Relaxed structures from a DFT study of the aqueous equilibrium [Ce(C6H4O2)(H2O)6]⁺ ⇌ [Ce(C6H4O2)(OH)(H2O)4] + H2O + H⁺; ligand, in any protonation state: catecholate

They can include metastable forms and fragments. Learned potentials proposed many of the starting structures.

A dissolved species (6 C, 1 Ce, 16 H and 8 O atoms, charge +1, doublet), relaxed in B3LYP-D4 in a continuum of water:
31
pbc="F F F"
Ce 0.37 -0.538 -1.605
O -0.897 2.097 0.858
C -1.194 1.056 1.71
C -1.148 1.237 3.087
C -1.432 0.159 3.941
C -1.764 -1.085 3.398
C -1.809 -1.264 2.007
C -1.521 -0.2 1.13
O -1.513 -0.313 -0.194
H -0.887 2.22 3.488
H -1.395 0.301 5.024
H -1.992 -1.927 4.057
H -2.075 -2.235 1.578
O 2.787 -1.585 -1.826
O 1.76 0.728 -3.482
O 1.649 1.301 -0.17
O 0.96 -2.036 0.455
O -1.013 1.435 -2.677
O -0.444 -2.032 -2.998
H 0.36 -1.876 1.206
H 2.143 1.968 -0.671
H -1.893 1.544 -2.284
H -0.777 -2.691 -3.617
H 3.256 -1.358 -2.645
H 1.367 1.529 -3.864
H 0.938 1.794 0.289
H -1.154 1.804 -0.038
H -0.607 2.316 -2.637
H 3.408 -1.369 -1.112
H 1.855 -1.963 0.822
H 2.661 0.984 -3.231

A dissolved species (6 C, 1 Ce, 14 H and 7 O atoms, charge +1, doublet), relaxed in B3LYP-D4 in a continuum of water:
28
pbc="F F F"
Ce 1.459 -0.573 -1.39
O -1.29 -0.812 1.143
C -1.68 0.518 1.121
C -2.737 0.974 1.906
C -3.116 2.322 1.871
C -2.42 3.205 1.039
C -1.361 2.743 0.252
C -0.957 1.392 0.266
O 0.049 0.957 -0.48
H -3.263 0.261 2.548
H -3.945 2.671 2.49
H -2.702 4.26 0.999
H -0.813 3.429 -0.4
O 3.824 0.151 -0.635
O 1.476 -1.237 1.194
O -0.754 -1.919 -1.354
O 2.224 -3.051 -1.655
O 1.718 0.158 -3.459
H -1.844 -1.313 1.763
H 4.551 0.067 -1.272
H 4.166 -0.213 0.197
H 0.513 -1.161 1.37
H 1.71 -2.152 1.413
H -0.674 -2.886 -1.341
H -1.114 -1.666 -0.475
H 3.123 -3.211 -1.984
H 2.138 -3.61 -0.866
H 1.72 0.696 -4.259

A dissolved species (6 C, 1 Ce, 12 H and 6 O atoms, charge +1, doublet), relaxed in B3LYP-D4 in a continuum of water:
25
pbc="F F F"
Ce -1.161 0.89 2.005
O -1.223 -0.434 0.175
C -0.629 -0.935 -0.903
C -1.265 -1.895 -1.717
C -0.643 -2.424 -2.852
C 0.642 -2.004 -3.211
C 1.297 -1.052 -2.42
C 0.675 -0.528 -1.288
O 1.303 0.41 -0.486
H -2.269 -2.219 -1.431
H -1.168 -3.167 -3.458
H 1.137 -2.41 -4.096
H 2.303 -0.707 -2.677
O 0.194 2.647 3.361
O -3.112 0.568 3.031
O -0.412 2.532 0.141
O 1.099 -0.374 2.207
H 2.183 0.619 -0.841
H 1.09 2.849 3.046
H 0.285 2.499 4.316
H -3.831 -0.036 2.798
H -0.004 3.372 0.404
H 0.309 1.99 -0.247
H 1.744 -0.006 2.832
H 1.455 -0.185 1.313

A dissolved species (6 C, 1 Ce, 16 H and 8 O atoms, charge +1, doublet), relaxed in B3LYP-D4 in a continuum of water:
31
pbc="F F F"
Ce 0.845 -0.169 -1.777
O -0.371 -1.246 0.382
C -0.712 -0.341 1.388
C -2.061 -0.051 1.579
C -2.45 0.898 2.532
C -1.463 1.539 3.29
C -0.111 1.251 3.089
C 0.319 0.313 2.119
O 1.601 0.091 1.875
H -2.801 -0.58 0.972
H -3.508 1.124 2.682
H -1.748 2.279 4.044
H 0.657 1.768 3.671
O 0.965 -2.746 -2.182
O -1.292 -0.855 -3.094
O 1.907 0.291 -3.613
O 1.863 1.672 -0.267
O 2.603 -1.228 -0.169
O -1.026 1.592 -1.343
H 0.289 -1.876 0.716
H 0.114 -3.213 -2.196
H 1.488 -3.186 -1.492
H -2.053 -1.088 -2.538
H -1.189 -1.601 -3.707
H 2.365 0.431 -4.449
H 1.305 2.459 -0.17
H 1.847 1.213 0.623
H 3.514 -0.92 -0.287
H 2.275 -0.811 0.691
H -1.38 1.487 -0.442
H -1.796 1.505 -1.927

A dissolved species (6 C, 1 Ce, 16 H and 8 O atoms, charge +1, doublet), relaxed in B3LYP-D4 in a continuum of water:
31
pbc="F F F"
Ce 0.373 -0.224 1.536
O 0.765 -0.122 -0.648
C 0.363 0.067 -1.914
C 1.288 0.005 -2.971
C 0.9 0.196 -4.304
C -0.442 0.453 -4.597
C -1.379 0.519 -3.557
C -1.018 0.333 -2.208
O -1.93 0.402 -1.23
H 2.334 -0.198 -2.722
H 1.645 0.141 -5.102
H -0.765 0.604 -5.631
H -2.432 0.721 -3.777
O -1.226 1.676 0.884
O 1.338 1.905 2.633
O -1.185 -0.138 3.639
O -1.659 -1.435 0.55
O 0.468 -2.667 2.455
O 2.88 -0.812 1.797
H -1.528 1.277 -0.012
H -0.781 2.51 0.672
H 1.894 1.795 3.421
H 0.711 2.611 2.856
H -1.796 0.615 3.681
H -1.741 -0.921 3.78
H -1.86 -0.772 -0.202
H -2.458 -1.488 1.096
H -0.376 -3.141 2.513
H 0.898 -2.804 3.314
H 3.222 -0.898 2.701
H 3.497 -0.212 1.348

A dissolved species (6 C, 1 Ce, 12 H and 6 O atoms, charge +1, doublet), relaxed in B3LYP-D4 in a continuum of water:
25
pbc="F F F"
Ce -1.464 0.039 0.762
O -0.228 -0.944 -0.917
C 1.068 -0.615 -1.036
C 1.919 -1.131 -2.022
C 3.267 -0.736 -2.082
C 3.769 0.18 -1.154
C 2.928 0.707 -0.158
C 1.583 0.323 -0.085
O 0.72 0.783 0.835
H 1.515 -1.847 -2.744
H 3.918 -1.148 -2.858
H 4.817 0.49 -1.198
H 3.312 1.425 0.573
O -1.352 -1.535 2.808
O -3.257 -1.584 -0.226
O -1.702 1.876 2.6
O -2.273 1.911 -0.808
H -0.615 -1.394 3.424
H -2.219 1.747 -1.764
H -3.161 -1.828 -1.161
H -1.255 2.725 2.447
H -2.59 2.108 2.914
H -4.198 -1.37 -0.113
H -3.147 2.307 -0.663
H -1.355 -2.489 2.628

A dissolved species (6 C, 1 Ce, 16 H and 8 O atoms, charge +1, doublet), relaxed in B3LYP-D4 in a continuum of water:
31
pbc="F F F"
Ce -0.791 1.751 0.098
O -0.69 -1.884 -1.147
C 0.484 -2.251 -0.508
C 0.963 -3.558 -0.567
C 2.148 -3.909 0.092
C 2.845 -2.932 0.81
C 2.362 -1.621 0.866
C 1.172 -1.235 0.212
O 0.716 0.005 0.263
H 0.396 -4.302 -1.135
H 2.516 -4.937 0.041
H 3.771 -3.189 1.332
H 2.904 -0.853 1.425
O -2.662 2.878 -0.362
O -0.915 0.667 -2.277
O 0.526 3.554 1.462
O -2.393 -0.306 0.402
O 0.648 3.172 -1.565
O -1.338 1.537 2.658
H -0.007 4.108 2.055
H -3.544 3.153 -0.636
H -0.573 1.625 3.25
H -1.764 0.765 -2.735
H -3.257 -0.196 -0.023
H 0.493 4.13 -1.566
H -1.069 -2.644 -1.618
H -1.929 -0.997 -0.12
H 1.056 4.178 0.941
H -1.747 0.69 2.9
H 0.512 2.89 -2.483
H -0.835 -0.288 -2.065

A dissolved species (6 C, 1 Ce, 14 H and 7 O atoms, charge +1, doublet), relaxed in B3LYP-D4 in a continuum of water:
28
pbc="F F F"
Ce 0.37 1.863 -0.488
O 0.457 -0.4 2.681
C -0.3 -1.264 1.944
C -0.31 -2.617 2.301
C -1.095 -3.543 1.603
C -1.876 -3.112 0.527
C -1.875 -1.761 0.164
C -1.107 -0.808 0.861
O -1.122 0.483 0.523
H 0.313 -2.935 3.141
H -1.088 -4.595 1.9
H -2.49 -3.823 -0.032
H -2.488 -1.407 -0.671
O -0.786 0.819 -2.608
O 1.635 -0.389 -0.897
O -0.693 4.214 -0.304
O 2.388 2.436 -2.053
O 1.467 1.733 1.5
H 1.332 -1.084 -0.29
H -1.194 -0.04 -2.413
H 2.431 1.691 1.587
H -0.803 4.734 -1.117
H 2.943 1.695 -2.346
H 1.482 -0.751 -1.784
H -0.238 0.666 -3.394
H -0.32 4.831 0.347
H 2.203 2.949 -2.856
H 0.764 0.416 2.172

A dissolved species (6 C, 1 Ce, 16 H and 8 O atoms, charge +1, doublet), relaxed in B3LYP-D4 in a continuum of water:
31
pbc="F F F"
Ce -0.292 1.139 -0.137
O -0.609 -1.016 -1.022
C 0.047 -2.036 -0.457
C -0.011 -3.355 -0.931
C 0.701 -4.386 -0.292
C 1.481 -4.101 0.831
C 1.554 -2.784 1.32
C 0.851 -1.743 0.696
O 0.881 -0.472 1.114
H -0.626 -3.568 -1.812
H 0.641 -5.407 -0.679
H 2.039 -4.897 1.333
H 2.163 -2.551 2.199
O -2.106 3.079 0.202
O 0.305 2.328 2.13
O 0.683 3.509 -0.919
O -1.431 1.49 -2.473
O -2.259 0.246 1.338
O 1.956 0.887 -1.47
H -3.026 2.789 0.091
H -2.078 3.475 1.088
H 0.996 1.875 2.64
H 0.607 3.247 2.051
H 0.26 4.263 -0.478
H 1.636 3.65 -0.802
H -2.064 2.22 -2.558
H -1.88 0.715 -2.847
H -2.513 0.795 2.097
H -2.071 -0.63 1.711
H 1.979 1.288 -2.354
H 2.186 -0.046 -1.609

A dissolved species (6 C, 1 Ce, 18 H and 9 O atoms, charge +1, doublet), relaxed in B3LYP-D4 in a continuum of water:
34
pbc="F F F"
Ce -0.462 -1.255 -0.336
O 1.003 1.08 2.11
C 0.96 2.169 1.331
C 1.425 3.416 1.792
C 1.393 4.566 0.991
C 0.886 4.49 -0.308
C 0.415 3.261 -0.792
C 0.438 2.096 -0.007
O -0.015 0.934 -0.497
H 1.821 3.465 2.811
H 1.765 5.515 1.388
H 0.853 5.377 -0.947
H 0.015 3.184 -1.808
O -1.232 -0.927 -2.85
O 1.815 -0.994 0.831
O -1.661 -3.452 -1.322
O -0.305 -3.307 1.299
O -3.045 -0.755 -0.381
O 1.366 -2.268 -1.901
O -1.125 -0.352 1.972
H -1.565 -0.031 -3.018
H -0.489 -1.034 -3.464
H 1.59 -0.164 1.387
H 2.058 -1.689 1.46
H -1.207 -4.302 -1.211
H -1.801 -3.362 -2.278
H -0.058 -4.165 0.918
H 0.287 -3.188 2.059
H -3.397 -0.543 0.497
H -3.594 -1.485 -0.708
H 1.117 -3.07 -2.388
H 2.203 -2.483 -1.46
H -1.14 -0.983 2.706
H -0.312 0.254 2.123

A dissolved species (6 C, 1 Ce, 14 H and 7 O atoms, charge +1, doublet), relaxed in B3LYP-D4 in a continuum of water:
28
pbc="F F F"
Ce -1.01 -0.754 -0.185
O 0.537 0.781 -1.005
C 1.41 1.323 -0.145
C 2.386 2.259 -0.514
C 3.271 2.789 0.441
C 3.184 2.383 1.775
C 2.211 1.444 2.162
C 1.321 0.906 1.223
O 0.37 0.008 1.524
H 2.445 2.571 -1.561
H 4.026 3.519 0.134
H 3.871 2.791 2.522
H 2.136 1.12 3.205
O -1.986 -0.017 -2.515
O -2.596 1.107 0.662
O -1.025 -2.848 1.373
O 0.37 -2.462 -1.547
O -3.324 -2.027 -0.559
H -1.385 0.557 -3.017
H -2.242 -0.72 -3.134
H -2.436 1.419 1.568
H -3.553 0.957 0.605
H -0.199 -3.029 1.85
H -1.308 -3.704 1.016
H 0.732 -2.149 -2.391
H -0.028 -3.325 -1.741
H -3.4 -2.968 -0.334
H -3.778 -1.932 -1.411

A dissolved species (6 C, 1 Ce, 18 H and 9 O atoms, charge +1, doublet), relaxed in B3LYP-D4 in a continuum of water:
34
pbc="F F F"
Ce -0.615 -0.377 -1.022
O -0.737 0.113 1.341
C 0.381 0.526 1.956
C 0.417 0.916 3.303
C 1.617 1.334 3.904
C 2.797 1.362 3.156
C 2.78 0.975 1.805
C 1.591 0.557 1.188
O 1.524 0.18 -0.096
H -0.513 0.888 3.879
H 1.621 1.634 4.955
H 3.735 1.685 3.615
H 3.698 0.993 1.21
O -0.92 2.226 -0.875
O -2.187 0.434 -2.999
O -3.102 -0.272 -0.144
O -1.414 -2.42 -2.482
O 0.927 0.606 -2.924
O 1.451 -2.119 -1.401
O -0.94 -2.452 0.719
H -1.987 0.039 -3.863
H -0.403 2.714 -1.535
H 1.33 -2.917 -0.865
H -0.964 -1.683 1.338
H 1.006 0.075 -3.732
H -2.983 0.083 0.754
H -2.374 -2.472 -2.614
H -3.681 0.362 -0.596
H -1.839 -2.815 0.72
H 1.826 0.65 -2.56
H -1.154 -3.297 -2.16
H -2.175 1.392 -3.153
H 1.889 -1.469 -0.804
H -0.602 2.55 -0.017

A dissolved species (6 C, 1 Ce, 16 H and 8 O atoms, charge +1, doublet), relaxed in B3LYP-D4 in a continuum of water:
31
pbc="F F F"
Ce -0.071 0.655 1.096
O -1.224 0.149 -0.848
C -0.678 -0.666 -1.762
C -1.295 -0.986 -2.979
C -0.673 -1.851 -3.898
C 0.576 -2.401 -3.6
C 1.209 -2.09 -2.384
C 0.605 -1.229 -1.457
O 1.159 -0.896 -0.283
H -2.274 -0.55 -3.201
H -1.172 -2.088 -4.842
H 1.065 -3.075 -4.309
H 2.188 -2.517 -2.142
O 1.265 2.424 -0.268
O 2.386 0.657 2.057
O -0.005 2.091 3.352
O -1.692 2.715 0.855
O 0.183 -1.849 2.009
O -2.287 0.006 2.338
H -0.85 2.149 3.825
H 2.934 -0.053 1.685
H -3.025 0.6 2.13
H -1.348 3.573 1.152
H 2.166 2.135 -0.486
H 0.731 -1.945 1.196
H 0.862 2.655 -1.121
H 2.464 0.558 3.019
H 0.639 1.811 4.021
H -2.616 -0.885 2.139
H -2.016 2.871 -0.047
H 0.793 -1.967 2.754

A dissolved species (6 C, 1 Ce, 20 H and 10 O atoms, charge +1, doublet), relaxed in B3LYP-D4 in a continuum of water:
37
pbc="F F F"
Ce -0.929 -0.358 -0.923
O 1.26 -0.265 -0.142
C 1.797 0.236 0.979
C 2.463 -0.599 1.895
C 3.039 -0.096 3.072
C 2.948 1.269 3.35
C 2.277 2.117 2.456
C 1.687 1.642 1.27
O 1.02 2.461 0.449
H 2.535 -1.664 1.655
H 3.556 -0.772 3.759
H 3.392 1.682 4.261
H 2.194 3.188 2.672
O -2.278 -2.15 -2.323
O 0.272 1.755 -1.924
O -1.448 1.68 0.556
O 0.353 -2.757 -0.695
O -2.472 0.864 -2.687
O 0.291 -0.784 -3.221
O -3.413 -0.677 -0.023
O -0.992 -1.215 1.605
H -3.369 0.499 -2.751
H -4.108 -0.444 -0.659
H 0.641 -3.148 -1.534
H -0.3 2.477 -2.225
H -0.106 -1.066 1.979
H -1.699 1.451 1.463
H 1 -1.444 -3.167
H -1.765 -2.459 -3.086
H 0.747 0.07 -3.319
H -0.518 2.087 0.611
H -3.614 -0.157 0.77
H 0.673 2.064 -1.038
H -2.49 -2.955 -1.823
H 1.089 -2.172 -0.41
H -2.597 1.812 -2.525
H -1.132 -2.172 1.676

A dissolved species (6 C, 1 Ce, 16 H and 8 O atoms, charge +1, doublet), relaxed in B3LYP-D4 in a continuum of water:
31
pbc="F F F"
Ce 0.775 1.788 0.343
O -0.444 -0.169 0.525
C -0.889 -1.378 0.229
C -1.668 -2.13 1.136
C -2.143 -3.407 0.82
C -1.852 -3.98 -0.421
C -1.079 -3.26 -1.342
C -0.607 -1.988 -1.024
O 0.164 -1.26 -1.916
H -1.894 -1.677 2.106
H -2.743 -3.954 1.552
H -2.218 -4.976 -0.679
H -0.834 -3.684 -2.321
O 2.358 0.011 -0.755
O 2.251 3.28 -0.424
O -0.029 2.66 2.685
O 2.436 0.978 2.198
O -1.184 3.503 0.02
O -0.227 1.503 -2.063
H 2.039 0.692 3.036
H -0.162 0.531 -2.185
H 2.948 3.762 -0.883
H -1.033 4.392 0.378
H 2.976 0.355 -1.417
H -0.977 2.862 2.736
H 2.993 0.236 1.915
H 0.291 -1.758 -2.74
H 0.286 1.895 -2.787
H -1.401 3.639 -0.916
H 0.146 2.083 3.445
H 1.722 -0.55 -1.252

A dissolved species (6 C, 1 Ce, 18 H and 9 O atoms, charge +1, doublet), relaxed in B3LYP-D4 in a continuum of water:
34
pbc="F F F"
Ce 0.797 0.501 1.093
O -2.563 -0.016 -0.337
C -2.164 -0.624 -1.462
C -3.09 -1.024 -2.444
C -2.695 -1.66 -3.63
C -1.34 -1.911 -3.86
C -0.395 -1.524 -2.899
C -0.77 -0.886 -1.703
O 0.154 -0.532 -0.801
H -4.149 -0.823 -2.254
H -3.448 -1.954 -4.367
H -1.012 -2.406 -4.778
H 0.67 -1.715 -3.062
O 2.998 -0.745 0.398
O 1.402 -1.037 3.147
O 2.898 1.61 2.279
O -1.155 2.016 0.362
O -1.297 -0.813 1.749
O 1.781 2.298 -0.538
O 0.022 1.909 3.188
H 3.49 -1.188 1.108
H -0.923 2.127 3.188
H -0.941 2.581 -0.395
H 1.485 2.184 -1.455
H 2.347 -1.127 3.349
H 2.771 2.523 2.581
H -1.771 -0.537 2.548
H 1.067 -1.946 3.093
H -1.888 -0.559 0.951
H 2.838 -1.432 -0.268
H 2.75 2.328 -0.587
H 3.719 1.627 1.763
H 0.181 1.474 4.041
H -1.769 1.28 0.002

A dissolved species (6 C, 1 Ce, 14 H and 7 O atoms, charge +1, doublet), relaxed in B3LYP-D4 in a continuum of water:
28
pbc="F F F"
Ce 0.174 -1.228 -0.172
O 0.962 0.939 -0.565
C 0.327 1.959 0.029
C 0.709 3.301 -0.106
C -0.002 4.321 0.551
C -1.102 4.003 1.35
C -1.501 2.662 1.496
C -0.805 1.633 0.847
O -1.133 0.336 0.943
H 1.573 3.54 -0.734
H 0.313 5.362 0.434
H -1.657 4.792 1.865
H -2.361 2.402 2.12
O 2.489 -1.523 -1.379
O 1.464 -1.683 2.013
O -1.941 -2.591 0.544
O -0.962 -1.122 -2.478
O 0.659 -3.841 -0.571
H -0.677 -0.415 -3.079
H -2.788 -2.118 0.572
H 2.574 -2.222 -2.047
H 1.106 -1.318 2.838
H 1.286 -4.08 -1.272
H -0.105 -4.424 -0.708
H 1.702 -2.602 2.218
H -2.134 -3.441 0.119
H -0.99 -1.927 -3.019
H 2.819 -0.718 -1.81

A dissolved species (6 C, 1 Ce, 12 H and 6 O atoms, charge +1, doublet), relaxed in B3LYP-D4 in a continuum of water:
25
pbc="F F F"
Ce -0.086 -0.595 -1.653
O -0.607 -1.058 0.548
C -0.383 -0.108 1.47
C -0.669 -0.256 2.833
C -0.406 0.788 3.737
C 0.146 1.987 3.28
C 0.439 2.152 1.914
C 0.181 1.122 1.001
O 0.431 1.206 -0.315
H -1.102 -1.199 3.182
H -0.636 0.656 4.798
H 0.353 2.802 3.98
H 0.872 3.087 1.546
O 2.285 -1.62 -1.459
O -0.779 -3.093 -1.875
O -2.449 0.204 -2.319
O 0.937 1.028 -3.423
H 1.484 1.747 -3.067
H 2.323 -2.48 -1.011
H -3.089 0.273 -1.591
H -0.761 -3.64 -1.074
H 2.942 -1.068 -1.004
H -0.392 -3.646 -2.573
H -2.49 1.061 -2.774
H 1.456 0.65 -4.152

A dissolved species (6 C, 1 Ce, 10 H and 5 O atoms, charge +1, doublet), relaxed in B3LYP-D4 in a continuum of water:
22
pbc="F F F"
Ce 1.938 0.089 -0.886
O 0.899 1.217 0.81
C -0.377 0.908 1.097
C -1.13 1.529 2.101
C -2.463 1.144 2.333
C -3.046 0.137 1.561
C -2.301 -0.497 0.55
C -0.973 -0.126 0.309
O -0.197 -0.684 -0.636
H -0.664 2.316 2.701
H -3.039 1.638 3.121
H -4.082 -0.163 1.738
H -2.749 -1.287 -0.061
O 1.525 1.914 -2.652
O 3.145 -1.624 0.596
O 1.715 -1.734 -2.711
H 0.852 2.582 -2.439
H 1.319 1.622 -3.555
H 3.436 -2.45 0.175
H 2.683 -1.898 1.405
H 1.007 -2.389 -2.596
H 2.502 -2.245 -2.962

A dissolved species (6 C, 1 Ce, 18 H and 9 O atoms, charge +1, doublet), relaxed in B3LYP-D4 in a continuum of water:
34
pbc="F F F"
Ce 0.722 -1.256 -0.027
O -2.33 0.976 1.598
C -1.967 1.93 0.667
C -2.288 3.277 0.826
C -1.895 4.216 -0.137
C -1.174 3.789 -1.257
C -0.855 2.436 -1.415
C -1.242 1.47 -0.464
O -0.954 0.18 -0.605
H -2.849 3.586 1.713
H -2.151 5.269 -0.005
H -0.859 4.51 -2.015
H -0.296 2.093 -2.29
O -0.297 -3.363 1.142
O 1.882 -0.281 -2.333
O -0.569 -2.58 -1.916
O -0.001 -0.328 2.27
O 2.571 0.24 0.165
O 2.689 -1.79 1.883
O 2.355 -3.088 -1.007
H 2.402 1.121 0.53
H 1.294 0.394 -2.706
H -1.171 -3.634 0.821
H 2.294 -3.215 -1.967
H 2.98 -0.964 1.414
H -0.068 -0.937 3.021
H -0.889 0.088 2.169
H -1.513 -2.365 -1.984
H -2.83 1.387 2.321
H -0.531 -3.548 -1.881
H 2.261 -3.977 -0.629
H 3.297 -2.482 1.582
H -0.38 -3.327 2.108
H 2.361 0.174 -1.59

A dissolved species with 12 outer waters (6 C, 1 Ce, 42 H and 21 O atoms, charge +1, doublet), relaxed in B3LYP-D4 in a continuum of water:
70
pbc="F F F"
Ce -0.186 0.272 0.38
O -0.152 0.491 2.786
C 0.96 0.922 3.402
C 1.124 0.891 4.794
C 2.306 1.362 5.39
C 3.334 1.87 4.591
C 3.183 1.91 3.195
C 2.009 1.445 2.586
O 1.811 1.466 1.258
H 0.313 0.49 5.408
H 2.416 1.329 6.477
H 4.257 2.239 5.047
H 3.979 2.312 2.562
O -0.16 2.985 0.296
O -1.54 1.182 -1.792
O -2.657 1.009 1.021
O -0.73 -1.866 -1.136
O 1.504 0.673 -1.637
O 1.579 -1.514 0.875
O -1.411 -1.731 1.846
H -1.931 0.6 -2.488
H 0.02 3.228 -0.634
H 1.236 -2.429 0.856
H -1.228 -1.228 2.661
H 1.457 -0.083 -2.275
H -2.707 1.271 1.976
H -1.678 -1.994 -1.382
H -3.025 1.756 0.493
H -2.38 -1.699 1.691
H 2.439 0.769 -1.344
H -0.494 -2.665 -0.619
H -0.946 1.811 -2.257
H 2.48 -1.547 0.457
H 0.726 2.841 0.697
O -3.966 -1.32 0.822
H -3.633 -0.384 0.864
H -4.841 -1.32 1.238
O -3.399 -2.188 -1.676
H -3.701 -3.099 -1.81
H -3.736 -1.907 -0.786
O 4.042 -1.579 -0.241
H 4.147 -0.605 -0.323
H 3.907 -1.909 -1.161
O -2.742 -0.442 -3.641
H -3.095 -1.113 -3.006
H -3.517 -0.037 -4.058
O -3.437 2.883 -0.809
H -4.311 2.71 -1.19
H -2.811 2.315 -1.323
O -2.388 1.529 3.665
H -1.504 1.098 3.449
H -2.847 0.901 4.242
O 1.057 -1.525 -3.156
H 0.541 -1.371 -3.985
H 0.379 -1.753 -2.473
O 3.56 -2.523 -2.802
H 3.542 -3.492 -2.83
H 2.63 -2.24 -2.986
O -0.626 -1.107 -5.289
H -1.422 -0.87 -4.755
H -0.426 -0.313 -5.808
O 0.423 2.977 -2.486
H 1.003 2.19 -2.328
H 0.732 3.401 -3.299
O 3.841 1.156 -0.305
H 3.123 1.368 0.38
H 4.369 1.957 -0.427
O -0.038 -3.774 0.764
H -0.629 -3.266 1.366
H -0.136 -4.711 0.983

A dissolved species with 12 outer waters (6 C, 1 Ce, 42 H and 21 O atoms, charge +1, doublet), relaxed in B3LYP-D4 in a continuum of water:
70
pbc="F F F"
Ce -0.004 0.167 -0.376
O -0.191 0.175 2.037
C 0.825 0.68 2.769
C 0.801 0.733 4.168
C 1.877 1.287 4.882
C 2.982 1.791 4.192
C 3.018 1.745 2.789
C 1.951 1.194 2.06
O 1.929 1.127 0.726
H -0.073 0.336 4.693
H 1.844 1.321 5.974
H 3.823 2.225 4.74
H 3.877 2.142 2.24
O -0.477 2.754 -0.405
O -1.287 0.563 -2.694
O -2.566 0.212 0.236
O -1.007 -2.064 -1.137
O 1.722 0.932 -2.253
O 1.85 -1.672 -0.612
O -0.729 -2.413 2.525
H -0.713 0.168 -3.386
H 0.321 3.17 -0.818
H 1.763 -2.364 0.091
H -0.523 -1.448 2.392
H 1.493 0.437 -3.075
H -2.772 0.86 0.944
H -1.966 -2.236 -1.282
H -3.198 0.334 -0.508
H -1.627 -2.508 2.142
H 2.616 0.641 -1.977
H -0.582 -2.952 -1.155
H -1.395 1.522 -2.902
H 2.726 -1.242 -0.511
H -0.544 3.144 0.504
O 0.683 -0.629 -4.247
H 1.024 -1.505 -3.935
H 0.873 -0.582 -5.195
O -0.668 3.724 2.146
H 0.164 3.451 2.565
H -1.322 3.045 2.441
O 1.253 -3.61 1.178
H 1.873 -3.993 1.816
H 0.504 -3.215 1.711
O -3.713 -2.638 -1.427
H -3.964 -1.735 -1.718
H -3.79 -2.613 -0.45
O -2.335 1.6 2.579
H -2.786 1.355 3.4
H -1.55 0.979 2.489
O -3.9 0.042 -2.144
H -4.512 0.631 -2.609
H -3.006 0.2 -2.535
O 1.701 3.625 -1.806
H 1.769 2.699 -2.139
H 1.442 4.156 -2.574
O -3.301 -2.217 1.332
H -4.012 -2.086 1.977
H -3.065 -1.311 1.013
O 0.213 -4.556 -1.223
H 0.674 -4.385 -0.372
H 0.823 -4.228 -1.914
O 1.682 -2.883 -3.041
H 1.833 -2.425 -2.173
H 2.564 -3.126 -3.361
O -1.913 3.217 -2.705
H -1.406 3.876 -3.203
H -1.506 3.209 -1.807
O 3.872 0.162 -0.66
H 4.781 0.364 -0.399
H 3.255 0.641 -0.019

A dissolved species with 12 outer waters (6 C, 1 Ce, 38 H and 19 O atoms, charge +1, doublet), relaxed in B3LYP-D4 in a continuum of water:
64
pbc="F F F"
Ce -0.188 0.632 0.947
O 1.287 2.048 -0.264
C 2.452 2.408 0.298
C 3.436 3.154 -0.362
C 4.636 3.491 0.289
C 4.853 3.084 1.608
C 3.873 2.335 2.283
C 2.673 1.991 1.646
O 1.706 1.263 2.231
H 3.256 3.468 -1.395
H 5.395 4.072 -0.241
H 5.783 3.343 2.119
H 4.032 2.01 3.315
O -1.556 1.326 -1.205
O -1.879 1.967 2.337
O -0.045 -1.192 2.788
O 0.849 -1.245 -0.463
O -2.348 -0.964 0.655
H -0.922 1.707 -1.858
H -1.78 0.444 -1.565
H -1.772 1.556 3.232
H -2.782 1.708 2.038
H 0.913 -1.365 2.98
H -0.475 -2.047 2.559
H 0.794 -0.998 -1.426
H 0.372 -2.107 -0.424
H -2.224 -1.804 1.15
H -2.302 -1.206 -0.298
O -4.336 -0.416 -3.145
H -4.435 0.341 -2.514
H -5.136 -0.95 -3.031
O 0.416 -0.647 -3.056
H 0.532 0.328 -3.13
H 1.015 -1.063 -3.719
O -0.726 -3.528 -0.739
H -1.334 -3.013 -1.314
H -0.412 -4.273 -1.272
O -2.04 -1.437 -2.065
H -1.245 -1.21 -2.601
H -2.847 -1.18 -2.576
O 2.105 -1.852 -4.871
H 1.644 -2.42 -5.509
H 2.742 -2.443 -4.437
O -1.253 0.543 4.594
H -1.984 0.115 5.065
H -0.843 -0.169 4.049
O 2.632 -1.081 3.128
H 2.375 -0.147 2.891
H 2.987 -1.427 2.278
O 3.39 -1.74 0.515
H 3.615 -2.655 0.291
H 2.506 -1.585 0.106
O 0.578 2.077 -2.74
H 0.995 2.176 -1.823
H 0.758 2.89 -3.233
O -4.335 1.749 -1.412
H -4.502 1.466 -0.485
H -3.358 1.829 -1.427
O -1.499 -3.307 1.849
H -1.989 -4.032 2.263
H -1.226 -3.616 0.952
O -4.217 0.901 1.254
H -3.662 0.103 1.068
H -4.943 0.599 1.82

A dissolved species with 12 outer waters (6 C, 1 Ce, 38 H and 19 O atoms, charge +1, doublet), relaxed in B3LYP-D4 in a continuum of water:
64
pbc="F F F"
Ce 0.449 -0.006 0.261
O 2.013 1.605 -0.62
C 2.909 2.162 0.217
C 3.777 3.192 -0.167
C 4.7 3.726 0.747
C 4.76 3.229 2.051
C 3.896 2.196 2.449
C 2.97 1.655 1.548
O 2.113 0.667 1.879
H 3.722 3.572 -1.191
H 5.37 4.531 0.432
H 5.476 3.641 2.767
H 3.931 1.799 3.467
O -0.664 0.664 -1.952
O -0.886 1.837 1.358
O 0.513 -2 1.914
O 1.835 -1.685 -1.052
O -1.779 -1.435 0.134
H -0.143 1.36 -2.426
H -0.848 -0.072 -2.583
H -0.582 1.859 2.297
H -1.874 1.811 1.371
H 1.432 -2.099 2.258
H 0.276 -2.825 1.441
H 2.399 -1.185 -1.69
H 1.322 -2.348 -1.573
H -1.5 -2.381 0.16
H -2.385 -1.351 -0.643
O -3.302 1.545 -1.537
H -2.342 1.357 -1.641
H -3.438 1.651 -0.57
O 0.448 1.628 3.751
H 1.123 1.202 3.153
H 0.127 0.912 4.319
O -3.875 -0.995 1.817
H -3.771 -1.322 2.724
H -3.037 -1.225 1.341
O -3.66 -1.149 -1.869
H -3.695 -0.164 -1.783
H -4.415 -1.502 -1.341
O 3.056 -1.612 2.861
H 3.769 -1.925 2.285
H 2.813 -0.707 2.511
O -0.612 -3.912 0.227
H -0.321 -3.921 -0.717
H -1.089 -4.74 0.379
O 3.33 0.121 -2.452
H 3.011 0.359 -3.335
H 2.867 0.746 -1.834
O -3.599 1.65 1.237
H -3.813 0.737 1.554
H -4.184 2.255 1.718
O 0.194 -3.457 -2.332
H -0.436 -2.849 -2.797
H 0.499 -4.096 -2.993
O -1.451 -1.568 -3.378
H -2.338 -1.552 -2.944
H -1.618 -1.537 -4.332
O 0.971 2.653 -2.816
H 0.568 3.519 -2.655
H 1.442 2.415 -1.968
O -5.616 -1.981 -0.102
H -5.722 -2.941 -0.02
H -5.085 -1.713 0.684
